Relaxed crystal structures

Mg2HgTe3 (Cmc21), relaxed in r2SCAN+rVV10:
{"group": "Cmc2_1", "cell": {"a": 13.698, "b": 7.905, "c": 7.498}, "sites": [["Hg", "4a", 0, 0.3322, 0], ["Mg", "8b", 0.1679, 0.834, -0.0033], ["Te", "4a", 0, 0.329, 0.3775], ["Te", "8b", 0.1687, 0.8358, 0.3682]]}

Ba2SiTe2S2 (P21/m), relaxed in r2SCAN+rVV10:
{"group": "P2_1/m", "cell": {"a": 6.504, "b": 7.617, "c": 9.475, "beta": 110.74}, "sites": [["Ba", "2e", 0.1958, 0.25, 0.0345], ["Ba", "2e", 0.385, 0.25, 0.614], ["Si", "2e", 0.8014, 0.25, 0.2213], ["S", "2e", 0.5774, 0.25, 0.3353], ["S", "2e", 0.6523, 0.25, 0.9804], ["Te", "4f", 0.0432, 0.5145, 0.299]]}

Ba2SiTe2S2 (P-1), relaxed in r2SCAN+rVV10:
{"group": "P-1", "cell": {"a": 6.638, "b": 8.079, "c": 9.41, "alpha": 83.18, "beta": 114.02, "gamma": 99.26}, "sites": [["Ba", "2i", 0.195, 0.3014, 0.0257], ["Ba", "2i", 0.438, 0.1973, 0.6165], ["Si", "2i", 0.8138, 0.2376, 0.2219], ["S", "2i", 0.5795, 0.1948, 0.3236], ["S", "2i", 0.6558, 0.2983, 0.9773], ["Te", "2i", 0.1059, 0.4785, 0.3353], ["Te", "2i", 0.0052, 0.9779, 0.2729]]}
